Relaxed surfaces of Y2MoO6 (C2/c)

Miller indices refer to the conventional cell with roughly a = 16.4 Å, b = 11.0 Å, c = 5.4 Å, beta = 108.4°. A slab's termination, or an adsorbate's site, needn't be the most stable one. Unless it was free, the lattice is the bulk crystal's, which may come from another functional.

A (42-1) slab with H added as an adsorbate (HMo12O72Y24, net moment 1 μB), relaxed in r2SCAN+U with the first 34 atoms held:
109
Lattice="9.923 0 0 -3.1354 15.0463 0 0 0 25.1509" pbc="T T F"
O 6.801 1.959 6.434
O 2.264 6.889 6.78
O 4.771 4.952 7.212
O -1.338 13.806 7.309
O 7.576 4.703 7.435
O 0.045 9.952 7.478
O 5.594 11.402 7.483
O 8.344 0.036 7.725
O 1.095 2.509 7.738
O 6.612 7.354 7.677
O 2.834 9.625 7.842
O 2.211 12.205 7.824
Mo 6.928 1.406 8.022
Mo 6.17 5.59 8.015
Y -2.159 11.945 8.123
Y 0.665 13.993 8.226
O 2.772 14.878 8.207
Y 0.561 0.365 8.3
Y 3.224 2.865 8.312
Mo 1.477 10.625 8.344
Y -0.307 3.951 8.402
Y -1.197 8.185 8.371
Y 5.189 9.485 8.362
Y 4.488 13.107 8.405
Mo 2.411 6.735 8.461
O 2.037 4.965 8.676
O 5.548 2.429 8.846
O 7.418 9.78 8.817
O 2.841 0.756 8.94
O 4.089 7.359 8.85
O 8.31 2.316 8.968
O 0.939 7.68 9.003
O -0.058 12.134 9.119
O 6.562 13.252 9.278
O 8.535 6.081 9.475
O 5.825 5.294 9.77
O 4.209 11.045 9.796
O 1.4 10.249 10.116
O 3.253 3.041 10.377
O 0.357 0.578 10.496
O -0.025 4.072 10.546
O -1.078 8.561 10.615
O 5.822 8.938 10.59
O 1.423 14.213 10.626
O 4.149 13.817 10.724
O 2.521 6.585 10.86
O -1.997 11.326 10.932
Mo 7.455 9.62 11.046
O 6.897 1.346 11.14
Y 5.406 3.233 11.074
Y 2.591 0.87 11.173
Mo 8.467 5.621 11.219
Y 4.659 6.851 11.248
Y 1.242 8.313 11.347
Y 0.303 12.12 11.306
Y 9.114 2.141 11.445
Y 6.713 13.555 11.41
Y 2.008 4.481 11.498
Mo 2.902 14.827 11.475
O 7.624 4.068 11.643
Mo 3.985 10.767 11.613
O 3.426 9.017 11.811
O -1.062 13.81 11.823
O 7.207 6.669 11.921
O 4.619 1.376 12.149
O 0.006 6.258 12.08
O 5.577 11.604 12.117
O 2.508 11.852 12.079
O 4.237 4.786 12.16
O 1.321 2.318 12.296
O 0.015 10.163 12.544
O 7.223 9.373 12.809
O 8.708 0.093 12.859
O 2.817 14.384 13.224
O 4.858 7.085 13.413
O 1.443 8.265 13.54
O 0.495 12.72 13.682
O 1.722 4.592 13.759
O -2.621 13.092 13.842
O 8.98 2.841 13.89
O 6.119 3.312 13.876
O 3.99 10.667 13.912
O 2.638 0.421 14.01
Y 2.654 12.249 14.231
Mo -0.94 13.695 14.218
Y 4.885 1.442 14.267
Y 6.87 7.439 14.258
Mo -0.041 9.778 14.311
Y 6.181 10.986 14.261
Y 1.424 2.44 14.371
Y 3.982 5.019 14.37
O 8.44 5.528 14.359
Y 0.763 6.435 14.432
Y 3.592 8.502 14.413
Mo 7.697 3.881 14.628
Mo 5.243 14.907 14.613
O -0.794 8.182 14.85
O -1.394 10.774 14.831
O 3.498 2.876 14.98
O 4.765 13.183 14.988
O 7.005 0.84 15.144
O 5.768 9.044 15.152
O 1.39 10.444 15.159
O 2.753 6.643 15.304
O 9.811 0.482 15.396
O 6.012 5.58 15.432
O -0.8 13.55 15.901
O 7.783 3.552 16.288
H 6.177 5.451 16.37

A (42-1) slab with H added as an adsorbate (HMo12O72Y24, net moment 1 μB), relaxed in r2SCAN+U with the first 34 atoms held:
109
Lattice="9.923 0 0 -3.1354 15.0463 0 0 0 25.1509" pbc="T T F"
O 6.801 1.959 6.434
O 2.264 6.889 6.78
O 4.771 4.952 7.212
O -1.338 13.806 7.309
O 7.576 4.703 7.435
O 0.045 9.952 7.478
O 5.594 11.402 7.483
O 8.344 0.036 7.725
O 1.095 2.509 7.738
O 6.612 7.354 7.677
O 2.834 9.625 7.842
O 2.211 12.205 7.824
Mo 6.928 1.406 8.022
Mo 6.17 5.59 8.015
Y -2.159 11.945 8.123
Y 0.665 13.993 8.226
O 2.772 14.878 8.207
Y 0.561 0.365 8.3
Y 3.224 2.865 8.312
Mo 1.477 10.625 8.344
Y -0.307 3.951 8.402
Y -1.197 8.185 8.371
Y 5.189 9.485 8.362
Y 4.488 13.107 8.405
Mo 2.411 6.735 8.461
O 2.037 4.965 8.676
O 5.548 2.429 8.846
O 7.418 9.78 8.817
O 2.841 0.756 8.94
O 4.089 7.359 8.85
O 8.31 2.316 8.968
O 0.939 7.68 9.003
O -0.058 12.134 9.119
O 6.562 13.252 9.278
O 8.521 6.092 9.466
O 5.82 5.296 9.761
O 4.165 11.044 9.863
O 1.439 10.255 10.111
O 3.241 3.04 10.38
O 0.336 0.597 10.51
O -0.029 4.099 10.553
O -1.075 8.542 10.605
O 5.831 8.899 10.551
O 1.438 14.148 10.605
O 4.163 13.774 10.719
O 2.54 6.617 10.861
O -1.999 11.308 10.935
Mo 7.455 9.6 11.036
O 6.893 1.308 11.099
Y 5.414 3.183 11.082
Y 2.56 0.882 11.179
Mo 8.457 5.615 11.201
Y 4.676 6.838 11.25
Y 0.245 12.092 11.32
Y 1.206 8.321 11.369
Y 6.697 13.608 11.418
Y 9.083 2.177 11.514
O 7.591 4.066 11.546
Y 2.011 4.507 11.495
Mo 2.895 14.8 11.46
Mo 3.969 10.851 11.63
O 3.492 9.127 11.817
O -1.079 13.8 11.798
O 7.195 6.64 11.95
O 2.562 11.888 12.044
O 4.603 1.303 12.106
O 4.268 4.778 12.117
O 0.001 6.265 12.07
O 5.593 11.553 12.07
O 1.313 2.363 12.301
O 0.136 10.138 12.493
O 7.21 9.353 12.784
O 8.684 0.108 12.875
O 2.83 14.355 13.204
O 4.73 7.117 13.42
O 1.549 8.159 13.543
O 0.535 12.76 13.663
O 8.883 2.947 13.819
O 6.071 3.165 13.761
O 1.796 4.668 13.771
O 4.063 10.731 13.813
O -2.646 13.132 13.827
O 2.568 0.413 13.973
Y 4.86 1.392 14.247
Mo -0.944 13.681 14.209
Y 4.142 4.91 14.279
Y 6.863 7.344 14.275
Mo 0.027 9.761 14.324
Y 6.348 10.942 14.296
Y 2.67 12.251 14.306
Y 1.36 2.488 14.369
O 8.553 5.523 14.42
Y 0.655 6.414 14.38
Y 3.6 8.642 14.405
Mo 5.217 14.922 14.637
Mo 7.542 3.965 14.671
O -0.849 8.169 14.755
O -1.396 10.824 14.816
O 3.47 2.848 14.945
O 6.157 5.388 15.046
O 4.762 13.196 15.029
O 5.749 9.035 15.149
O 1.584 10.449 15.094
O 6.94 0.783 15.181
O 9.764 0.547 15.416
O 2.767 6.691 15.587
O -0.791 13.57 15.893
O 7.712 3.437 16.264
H 2.877 6.644 16.54

A (42-1) slab with H added as an adsorbate (HMo12O72Y24, net moment 1 μB), relaxed in r2SCAN+U with the first 34 atoms held:
109
Lattice="9.923 0 0 -3.1354 15.0463 0 0 0 25.1509" pbc="T T F"
O 6.801 1.959 6.434
O 2.264 6.889 6.78
O 4.771 4.952 7.212
O -1.338 13.806 7.309
O 7.576 4.703 7.435
O 0.045 9.952 7.478
O 5.594 11.402 7.483
O 8.344 0.036 7.725
O 1.095 2.509 7.738
O 6.612 7.354 7.677
O 2.834 9.625 7.842
O 2.211 12.205 7.824
Mo 6.928 1.406 8.022
Mo 6.17 5.59 8.015
Y -2.159 11.945 8.123
Y 0.665 13.993 8.226
O 2.772 14.878 8.207
Y 0.561 0.365 8.3
Y 3.224 2.865 8.312
Mo 1.477 10.625 8.344
Y -0.307 3.951 8.402
Y -1.197 8.185 8.371
Y 5.189 9.485 8.362
Y 4.488 13.107 8.405
Mo 2.411 6.735 8.461
O 2.037 4.965 8.676
O 5.548 2.429 8.846
O 7.418 9.78 8.817
O 2.841 0.756 8.94
O 4.089 7.359 8.85
O 8.31 2.316 8.968
O 0.939 7.68 9.003
O -0.058 12.134 9.119
O 6.562 13.252 9.278
O 8.567 6.064 9.46
O 5.831 5.292 9.765
O 4.124 11.056 9.831
O 1.417 10.254 10.119
O 3.261 3.034 10.383
O 0.343 0.582 10.508
O -0.009 4.07 10.551
O -1.058 8.561 10.572
O 5.771 8.885 10.553
O 1.422 14.152 10.594
O 4.145 13.77 10.708
O 2.509 6.608 10.881
Mo 7.397 9.676 10.981
O -1.967 11.405 10.982
O 6.898 1.296 11.113
Y 5.427 3.187 11.087
Y 2.568 0.891 11.17
Mo 8.453 5.604 11.201
Y 4.683 6.858 11.221
Y 0.207 12.112 11.301
Y 1.136 8.287 11.353
Y 6.725 13.558 11.407
Y 9.107 2.159 11.493
Y 2.031 4.493 11.473
Mo 2.886 14.789 11.452
O 7.604 4.051 11.568
Mo 3.906 10.799 11.58
O 3.432 9.09 11.738
O 7.194 6.641 11.917
O -1.062 13.852 11.86
O 2.513 11.85 12.029
O 4.608 1.287 12.123
O 4.308 4.788 12.136
O 5.514 11.537 12.053
O -0.069 6.175 12.207
O 1.316 2.332 12.32
O 0.074 10.155 12.577
O 8.7 0.079 12.886
O 7.158 9.417 12.86
O 2.822 14.299 13.184
O 4.821 7.153 13.397
O 1.503 8.235 13.552
O 6.188 3.032 13.745
O 1.888 4.625 13.704
O 0.506 12.733 13.69
O 3.964 10.64 13.804
O -2.628 13.061 13.826
O 8.993 3.045 13.881
O 2.593 0.429 14.069
Y 6.876 7.604 14.139
Y 6.2 10.95 14.233
Mo -0.952 13.693 14.22
Y 4.855 1.351 14.264
Y 4.118 5.018 14.307
Mo -0.01 9.716 14.321
Y 2.649 12.206 14.269
Y 1.429 2.55 14.383
Y 0.899 6.364 14.514
Y 3.589 8.5 14.504
Mo 5.22 14.794 14.625
Mo 7.54 3.792 14.744
O 6.623 5.422 14.773
O -0.764 8.094 14.799
O 3.559 2.89 14.939
O -1.353 10.704 14.869
O 4.762 13.037 14.96
O 6.937 0.63 15.177
O 5.72 9.065 15.207
O 1.432 10.394 15.178
O 9.734 0.411 15.446
O 2.888 6.592 15.363
O -0.743 5.089 15.492
O -0.828 13.502 15.899
O 7.364 3.133 16.286
H -1.113 5.457 16.303

A (42-1) slab with H added as an adsorbate (HMo12O72Y24, net moment 1 μB), relaxed in r2SCAN+U with the first 34 atoms held:
109
Lattice="9.923 0 0 -3.1354 15.0463 0 0 0 25.1509" pbc="T T F"
O 6.801 1.959 6.434
O 2.264 6.889 6.78
O 4.771 4.952 7.212
O -1.338 13.806 7.309
O 7.576 4.703 7.435
O 0.045 9.952 7.478
O 5.594 11.402 7.483
O 8.344 0.036 7.725
O 1.095 2.509 7.738
O 6.612 7.354 7.677
O 2.834 9.625 7.842
O 2.211 12.205 7.824
Mo 6.928 1.406 8.022
Mo 6.17 5.59 8.015
Y -2.159 11.945 8.123
Y 0.665 13.993 8.226
O 2.772 14.878 8.207
Y 0.561 0.365 8.3
Y 3.224 2.865 8.312
Mo 1.477 10.625 8.344
Y -0.307 3.951 8.402
Y -1.197 8.185 8.371
Y 5.189 9.485 8.362
Y 4.488 13.107 8.405
Mo 2.411 6.735 8.461
O 2.037 4.965 8.676
O 5.548 2.429 8.846
O 7.418 9.78 8.817
O 2.841 0.756 8.94
O 4.089 7.359 8.85
O 8.31 2.316 8.968
O 0.939 7.68 9.003
O -0.058 12.134 9.119
O 6.562 13.252 9.278
O 8.545 6.066 9.451
O 5.826 5.288 9.764
O 4.124 11.034 9.863
O 1.428 10.249 10.119
O 3.252 3.026 10.369
O 0.366 0.573 10.505
O -0.044 4.079 10.535
O -1.053 8.573 10.567
O 5.757 8.919 10.568
O 1.432 14.2 10.637
O 4.144 13.781 10.714
O 2.515 6.632 10.87
Y 5.414 3.219 11.025
Mo 7.406 9.693 10.961
O -1.942 11.409 10.979
O 6.896 1.328 11.13
Y 2.565 0.921 11.208
Mo 8.414 5.621 11.199
Y 4.689 6.85 11.245
Y 0.239 12.115 11.314
Y 2.005 4.505 11.413
Y 1.13 8.277 11.383
Y 6.754 13.561 11.417
Y 9.122 2.154 11.465
Mo 2.911 14.812 11.478
O 7.581 4.063 11.629
Mo 3.952 10.778 11.617
O 7.139 6.688 11.844
O 3.469 9.065 11.854
O -1.039 13.853 11.856
O 2.561 11.839 12.048
O 4.276 4.791 12.084
O 5.557 11.527 12.06
O 4.627 1.391 12.175
O -0.114 6.215 12.166
O 1.29 2.371 12.327
O 0.131 10.153 12.587
O 8.7 0.042 12.849
O 7.211 9.422 12.855
O 2.827 14.34 13.213
O 4.907 7.026 13.487
O 1.86 4.716 13.594
O 1.483 8.194 13.584
O 0.538 12.734 13.688
O 8.867 2.779 13.798
O -2.59 13.031 13.833
O 4.031 10.677 13.855
O 2.607 0.422 14.067
O 5.98 3.472 14.103
Y 6.979 7.629 14.084
Y 6.279 10.925 14.238
Mo -0.923 13.688 14.228
Y 4.776 1.458 14.296
Y 3.944 4.99 14.26
Mo 0.068 9.697 14.336
Y 2.676 12.228 14.287
Y 1.324 2.651 14.464
O 7.916 5.553 14.519
Y 3.616 8.471 14.472
Y 0.82 6.293 14.65
Mo 5.153 14.941 14.596
Mo 7.669 3.784 14.713
O -0.723 8.106 14.869
O -1.287 10.687 14.867
O 3.432 2.922 14.979
O 4.671 13.234 15.024
O 6.922 0.936 15.068
O 5.775 9.039 15.177
O 1.506 10.391 15.184
O 9.694 0.475 15.422
O 2.847 6.608 15.365
O 0.357 4.304 15.762
O -0.795 13.504 15.908
O 7.66 3.449 16.377
H -0.121 4.145 16.582

A (42-1) slab with H added as an adsorbate (HMo12O72Y24, net moment 1 μB), relaxed in r2SCAN+U with the first 34 atoms held:
109
Lattice="9.923 0 0 -3.1354 15.0463 0 0 0 25.1509" pbc="T T F"
O 6.801 1.959 6.434
O 2.264 6.889 6.78
O 4.771 4.952 7.212
O -1.338 13.806 7.309
O 7.576 4.703 7.435
O 0.045 9.952 7.478
O 5.594 11.402 7.483
O 8.344 0.036 7.725
O 1.095 2.509 7.738
O 6.612 7.354 7.677
O 2.834 9.625 7.842
O 2.211 12.205 7.824
Mo 6.928 1.406 8.022
Mo 6.17 5.59 8.015
Y -2.159 11.945 8.123
Y 0.665 13.993 8.226
O 2.772 14.878 8.207
Y 0.561 0.365 8.3
Y 3.224 2.865 8.312
Mo 1.477 10.625 8.344
Y -0.307 3.951 8.402
Y -1.197 8.185 8.371
Y 5.189 9.485 8.362
Y 4.488 13.107 8.405
Mo 2.411 6.735 8.461
O 2.037 4.965 8.676
O 5.548 2.429 8.846
O 7.418 9.78 8.817
O 2.841 0.756 8.94
O 4.089 7.359 8.85
O 8.31 2.316 8.968
O 0.939 7.68 9.003
O -0.058 12.134 9.119
O 6.562 13.252 9.278
O 8.554 6.087 9.447
O 5.829 5.306 9.766
O 4.084 11.055 9.782
O 1.39 10.241 10.12
O 3.269 3.04 10.385
O 0.343 0.579 10.509
O -0.019 4.09 10.552
O -1.1 8.559 10.625
O 5.788 9.021 10.601
O 1.439 14.151 10.6
O 4.173 13.795 10.714
O 2.53 6.587 10.85
O -1.976 11.324 10.949
O 6.901 1.308 11.111
Y 5.42 3.202 11.123
Mo 7.451 9.632 11.076
Y 2.58 0.87 11.167
Mo 8.496 5.604 11.182
Y 4.674 6.863 11.256
Y 1.244 8.296 11.327
Y 0.313 12.127 11.297
Y 6.704 13.578 11.407
Y 9.098 2.161 11.513
Y 2.029 4.481 11.493
Mo 2.904 14.798 11.462
O 7.617 4.07 11.56
Mo 3.997 10.749 11.571
O 3.46 8.971 11.836
O -1.056 13.798 11.824
O 7.223 6.652 11.916
O 4.614 1.289 12.113
O 0.017 6.262 12.055
O 5.601 11.582 12.148
O 2.565 11.854 12.051
O 4.266 4.817 12.167
O 1.334 2.323 12.283
O 0.003 10.164 12.546
O 7.194 9.375 12.838
O 8.706 0.097 12.885
O 2.856 14.349 13.212
O 4.888 7.206 13.416
O 1.406 8.236 13.514
O 6.207 3.045 13.694
O 1.744 4.597 13.73
O 0.545 12.735 13.68
O 8.97 2.931 13.826
O -2.608 13.089 13.821
O 2.61 0.414 13.997
O 4.075 10.615 13.961
Y 6.965 7.208 14.178
Y 6.236 11.098 14.221
Y 2.712 12.224 14.212
Mo -0.913 13.693 14.199
Y 4.893 1.404 14.256
Y 3.458 8.49 14.318
Mo -0.05 9.776 14.305
Y 1.382 2.482 14.351
Y 4.027 5.015 14.371
O 8.586 5.519 14.419
Y 0.753 6.384 14.427
Mo 7.581 3.92 14.638
Mo 5.243 14.868 14.634
O -0.8 8.198 14.849
O -1.378 10.804 14.846
O 3.509 2.869 14.932
O 6.174 5.317 14.948
O 4.823 13.101 14.97
O 1.431 10.406 15.115
O 6.97 0.696 15.222
O 2.773 6.643 15.294
O 9.788 0.473 15.422
O 5.925 9.005 15.37
O -0.791 13.543 15.884
O 7.709 3.391 16.235
H 6.105 9.001 16.316

A (42-1) slab with H added as an adsorbate (HMo12O72Y24, net moment 1 μB), relaxed in r2SCAN+U with the first 34 atoms held:
109
Lattice="9.923 0 0 -3.1354 15.0463 0 0 0 25.1509" pbc="T T F"
O 6.801 1.959 6.434
O 2.264 6.889 6.78
O 4.771 4.952 7.212
O -1.338 13.806 7.309
O 7.576 4.703 7.435
O 0.045 9.952 7.478
O 5.594 11.402 7.483
O 8.344 0.036 7.725
O 1.095 2.509 7.738
O 6.612 7.354 7.677
O 2.834 9.625 7.842
O 2.211 12.205 7.824
Mo 6.928 1.406 8.022
Mo 6.17 5.59 8.015
Y -2.159 11.945 8.123
Y 0.665 13.993 8.226
O 2.772 14.878 8.207
Y 0.561 0.365 8.3
Y 3.224 2.865 8.312
Mo 1.477 10.625 8.344
Y -0.307 3.951 8.402
Y -1.197 8.185 8.371
Y 5.189 9.485 8.362
Y 4.488 13.107 8.405
Mo 2.411 6.735 8.461
O 2.037 4.965 8.676
O 5.548 2.429 8.846
O 7.418 9.78 8.817
O 2.841 0.756 8.94
O 4.089 7.359 8.85
O 8.31 2.316 8.968
O 0.939 7.68 9.003
O -0.058 12.134 9.119
O 6.562 13.252 9.278
O 8.599 6.109 9.424
O 5.821 5.266 9.764
O 4.128 11.076 9.853
O 1.415 10.258 10.119
O 3.246 3.04 10.378
O 0.341 0.572 10.501
O -0.016 4.048 10.543
O -1.071 8.605 10.618
O 5.799 8.977 10.557
O 1.418 14.179 10.625
O 4.136 13.78 10.728
O 2.568 6.616 10.858
O -2.037 11.338 10.937
Mo 7.439 9.615 11.041
O 6.891 1.311 11.119
Y 5.422 3.232 11.077
Y 2.581 0.895 11.167
Mo 8.458 5.605 11.221
Y 4.753 6.806 11.247
Y 1.207 8.26 11.343
Y 0.226 12.123 11.299
Y 6.7 13.591 11.411
Y 9.097 2.18 11.45
Y 1.994 4.515 11.47
Mo 2.888 14.812 11.479
Mo 3.911 10.834 11.605
O 7.572 4.047 11.674
O 3.476 9.12 11.768
O -1.08 13.819 11.821
O 7.098 6.727 11.931
O 2.505 11.873 12.05
O 4.622 1.34 12.145
O 0.055 6.353 12.054
O 5.507 11.561 12.113
O 4.248 4.775 12.164
O 1.318 2.315 12.293
O 0.01 10.191 12.555
O 7.195 9.42 12.811
O 8.679 0.071 12.873
O 2.815 14.348 13.225
O 4.774 7.115 13.412
O 1.487 8.325 13.541
O 1.716 4.591 13.737
O 0.497 12.73 13.672
O -2.638 13.072 13.817
O 8.979 2.816 13.868
O 6.105 3.274 13.888
O 3.946 10.675 13.865
O 2.611 0.408 14.022
Y 6.855 7.406 14.146
Mo -0.959 13.683 14.213
Y 4.868 1.44 14.272
O 8.432 5.527 14.286
Y 0.732 6.451 14.339
Mo -0.039 9.794 14.315
Y 6.177 10.957 14.288
Y 2.633 12.247 14.295
Y 1.405 2.456 14.357
Y 3.949 5.026 14.357
Y 3.575 8.49 14.51
Mo 7.695 3.88 14.578
Mo 5.208 14.875 14.624
O -0.794 8.197 14.811
O -1.398 10.784 14.841
O 3.482 2.872 14.973
O 4.728 13.142 15.006
O 5.749 9.047 15.141
O 6.969 0.803 15.169
O 1.386 10.474 15.19
O 2.708 6.633 15.313
O 9.772 0.439 15.41
O 6.007 5.581 15.376
O -0.828 13.519 15.894
O 7.812 3.581 16.242
H 6.147 5.497 16.324

A (42-1) slab with H added as an adsorbate (HMo12O72Y24, net moment 1 μB), relaxed in r2SCAN+U with the first 34 atoms held:
109
Lattice="9.923 0 0 -3.1354 15.0463 0 0 0 25.1509" pbc="T T F"
O 6.801 1.959 6.434
O 2.264 6.889 6.78
O 4.771 4.952 7.212
O -1.338 13.806 7.309
O 7.576 4.703 7.435
O 0.045 9.952 7.478
O 5.594 11.402 7.483
O 8.344 0.036 7.725
O 1.095 2.509 7.738
O 6.612 7.354 7.677
O 2.834 9.625 7.842
O 2.211 12.205 7.824
Mo 6.928 1.406 8.022
Mo 6.17 5.59 8.015
Y -2.159 11.945 8.123
Y 0.665 13.993 8.226
O 2.772 14.878 8.207
Y 0.561 0.365 8.3
Y 3.224 2.865 8.312
Mo 1.477 10.625 8.344
Y -0.307 3.951 8.402
Y -1.197 8.185 8.371
Y 5.189 9.485 8.362
Y 4.488 13.107 8.405
Mo 2.411 6.735 8.461
O 2.037 4.965 8.676
O 5.548 2.429 8.846
O 7.418 9.78 8.817
O 2.841 0.756 8.94
O 4.089 7.359 8.85
O 8.31 2.316 8.968
O 0.939 7.68 9.003
O -0.058 12.134 9.119
O 6.562 13.252 9.278
O 8.525 6.09 9.475
O 5.831 5.288 9.768
O 4.149 11.009 9.86
O 1.423 10.254 10.119
O 3.255 3.048 10.369
O 0.339 0.581 10.492
O -0.03 4.094 10.549
O -1.07 8.565 10.615
O 5.838 8.893 10.555
O 1.36 14.126 10.633
O 4.217 13.73 10.702
O 2.536 6.616 10.878
O -2.045 11.314 10.932
O 6.937 1.35 11.143
Y 5.419 3.188 11.065
Mo 7.444 9.601 11.054
Y 2.596 0.85 11.176
Mo 8.467 5.626 11.219
Y 4.69 6.804 11.245
Y 1.213 8.307 11.346
Y 0.223 12.168 11.295
Y 9.095 2.142 11.448
Y 6.603 13.601 11.395
Mo 2.882 14.827 11.442
Y 2.015 4.472 11.496
O 7.623 4.082 11.649
Mo 3.911 10.846 11.616
O 3.479 9.119 11.801
O -1.138 13.809 11.844
O 7.204 6.679 11.925
O 2.501 11.871 12.045
O 4.593 1.398 12.149
O 0.003 6.281 12.078
O 5.535 11.501 12.114
O 4.254 4.783 12.161
O 1.327 2.326 12.284
O 0.01 10.17 12.536
O 7.201 9.374 12.816
O 8.698 0.109 12.888
O 2.74 14.376 13.293
O 4.836 7.126 13.402
O 1.475 8.278 13.522
O 0.451 12.69 13.666
O 1.729 4.604 13.75
O -2.677 13.07 13.831
O 8.998 2.857 13.906
O 6.133 3.316 13.905
O 3.937 10.714 13.882
O 2.609 0.401 13.994
Y 4.909 1.409 14.243
Mo -0.985 13.682 14.19
Y 6.851 7.446 14.256
Mo -0.058 9.803 14.305
Y 6.15 11.001 14.303
Y 2.625 12.338 14.267
Y 1.434 2.432 14.36
Y 3.977 5.007 14.369
O 8.429 5.548 14.355
Y 0.766 6.444 14.416
Y 3.577 8.511 14.46
Mo 7.71 3.89 14.64
Mo 5.227 14.897 14.633
O -0.789 8.195 14.825
O -1.423 10.777 14.833
O 3.5 2.866 14.958
O 4.746 13.164 15.025
O 7.018 0.852 15.189
O 5.737 9.065 15.167
O 1.371 10.458 15.162
O 2.747 6.651 15.314
O 9.801 0.462 15.406
O 5.99 5.613 15.438
O -0.84 13.529 15.873
O 7.796 3.588 16.306
H 6.14 5.486 16.379

A (42-1) slab with H added as an adsorbate (HMo12O72Y24, net moment 1 μB), relaxed in r2SCAN+U with the first 34 atoms held:
109
Lattice="9.923 0 0 -3.1354 15.0463 0 0 0 25.1509" pbc="T T F"
O 6.801 1.959 6.434
O 2.264 6.889 6.78
O 4.771 4.952 7.212
O -1.338 13.806 7.309
O 7.576 4.703 7.435
O 0.045 9.952 7.478
O 5.594 11.402 7.483
O 8.344 0.036 7.725
O 1.095 2.509 7.738
O 6.612 7.354 7.677
O 2.834 9.625 7.842
O 2.211 12.205 7.824
Mo 6.928 1.406 8.022
Mo 6.17 5.59 8.015
Y -2.159 11.945 8.123
Y 0.665 13.993 8.226
O 2.772 14.878 8.207
Y 0.561 0.365 8.3
Y 3.224 2.865 8.312
Mo 1.477 10.625 8.344
Y -0.307 3.951 8.402
Y -1.197 8.185 8.371
Y 5.189 9.485 8.362
Y 4.488 13.107 8.405
Mo 2.411 6.735 8.461
O 2.037 4.965 8.676
O 5.548 2.429 8.846
O 7.418 9.78 8.817
O 2.841 0.756 8.94
O 4.089 7.359 8.85
O 8.31 2.316 8.968
O 0.939 7.68 9.003
O -0.058 12.134 9.119
O 6.562 13.252 9.278
O 8.537 6.051 9.462
O 5.82 5.286 9.767
O 4.127 11.057 9.847
O 1.425 10.263 10.121
O 3.255 3.043 10.377
O 0.36 0.564 10.499
O -0.012 4.06 10.542
O -1.06 8.551 10.567
O 5.768 8.881 10.56
O 1.429 14.192 10.624
O 4.148 13.785 10.726
O 2.519 6.615 10.869
Mo 7.399 9.66 11.002
O -1.952 11.385 11
O 6.901 1.324 11.126
Y 5.412 3.234 11.076
Y 2.594 0.887 11.17
Mo 8.459 5.616 11.208
Y 4.675 6.852 11.234
Y 1.135 8.293 11.33
Y 0.224 12.109 11.305
Y 6.745 13.547 11.413
Y 9.119 2.142 11.45
Y 2.011 4.497 11.491
Mo 2.903 14.815 11.473
O 7.626 4.049 11.614
Mo 3.93 10.799 11.599
O 3.441 9.097 11.783
O -1.048 13.843 11.85
O 7.181 6.633 11.912
O 2.545 11.867 12.044
O 4.627 1.358 12.142
O -0.001 6.243 12.081
O 5.555 11.502 12.057
O 4.242 4.786 12.156
O 1.325 2.316 12.297
O 0.073 10.165 12.571
O 8.709 0.07 12.86
O 7.184 9.339 12.881
O 2.823 14.357 13.218
O 4.816 7.119 13.407
O 1.476 8.24 13.523
O 0.527 12.721 13.685
O 1.728 4.592 13.751
O 4.004 10.673 13.841
O -2.604 13.044 13.828
O 8.977 2.846 13.879
O 6.119 3.307 13.858
O 2.631 0.411 14.037
Y 6.867 7.47 14.203
Y 6.269 10.867 14.224
Mo -0.932 13.677 14.218
Y 4.877 1.449 14.263
O 8.437 5.533 14.344
Mo 0.001 9.761 14.327
Y 2.677 12.239 14.28
Y 1.417 2.443 14.369
Y 3.98 5.027 14.36
Y 0.765 6.426 14.428
Y 3.582 8.494 14.493
Mo 7.69 3.89 14.622
Mo 5.215 14.918 14.613
O -0.75 8.178 14.877
O -1.329 10.772 14.871
O 3.495 2.881 14.97
O 4.713 13.21 15.01
O 6.984 0.871 15.133
O 5.734 9.021 15.209
O 1.464 10.415 15.162
O 2.747 6.633 15.336
O 9.786 0.475 15.4
O 6.017 5.556 15.399
O -0.802 13.524 15.9
O 7.788 3.557 16.281
H 6.153 5.484 16.347
